Relaxed point defects in GaRhTi6 (F4132)

Each is one defect in a periodic cell, named by the atoms that it adds and removes. Nearby atoms may have rearranged, and its site needn't be the most stable one. Unless it was free, the lattice is the bulk crystal's, which may come from another functional.

One Ga vacancy (Ga7Rh8Ti48, net moment 0.6 μB), relaxed in r2SCAN:
63
Lattice="0 10.0533 0 -10.0533 0 0 0 0 10.0533" pbc="T T T"
Ti -2.562 1.262 0.025
Ti -2.477 3.759 0.031
Ga -5.027 5.028 0.001
Rh -0.003 5.028 0
Ti -7.582 6.291 0.036
Ti -7.491 8.797 0.029
Ti -4.998 2.479 1.255
Ti -0.024 2.575 1.259
Ti -10.028 7.491 1.262
Ti -5.064 7.584 1.255
Ti -3.762 0.036 2.471
Ga -7.534 2.52 2.52
Rh -2.506 2.508 2.508
Ti -3.767 4.992 2.543
Ti -1.256 4.995 2.471
Ti -8.798 5.055 2.479
Rh -7.545 7.547 2.508
Ga -2.518 7.54 2.512
Ti -6.29 10.026 2.483
Ti -1.257 0.029 2.562
Ti -6.283 5.071 2.554
Ti -8.794 10.029 2.575
Ti -0.027 2.483 3.764
Ti -4.983 2.554 3.77
Ti -5.062 7.51 3.77
Ti -10.022 7.577 3.759
Ga -5.025 0.001 5.026
Ti -2.469 1.255 4.989
Ti -2.544 3.77 4.992
Ga -10.052 5.026 5.028
Rh -5.026 5.028 5.028
Ti -7.51 6.287 4.992
Ti -7.583 8.797 4.995
Ti -2.478 8.796 5.049
Rh 0 10.051 5.028
Ti -7.574 1.255 5.055
Ti -7.499 3.77 5.071
Ti -2.548 6.285 5.065
Ti -10.017 2.471 6.291
Ti -5.061 2.543 6.287
Ti -4.988 7.505 6.285
Ti -0.03 7.57 6.292
Ti -8.791 0.025 7.491
Rh -7.545 2.508 7.547
Ga -2.513 2.512 7.535
Ti -6.284 4.992 7.51
Ti -3.769 5.065 7.505
Ga -7.541 7.535 7.54
Rh -2.512 7.541 7.541
Ti -1.262 10.017 7.474
Ti -6.295 0.031 7.577
Ti -8.798 4.989 7.584
Ti -1.257 5.049 7.575
Ti -3.761 10.023 7.57
Ti -5.059 2.471 8.797
Ti -10.025 2.562 8.797
Ti -0.036 7.474 8.791
Ti -5.004 7.575 8.796
Ti -7.478 1.259 10.029
Ti -7.57 3.764 10.026
Ti -2.483 6.292 10.023
Ti -2.579 8.791 10.017
Rh -5.025 0 10.051
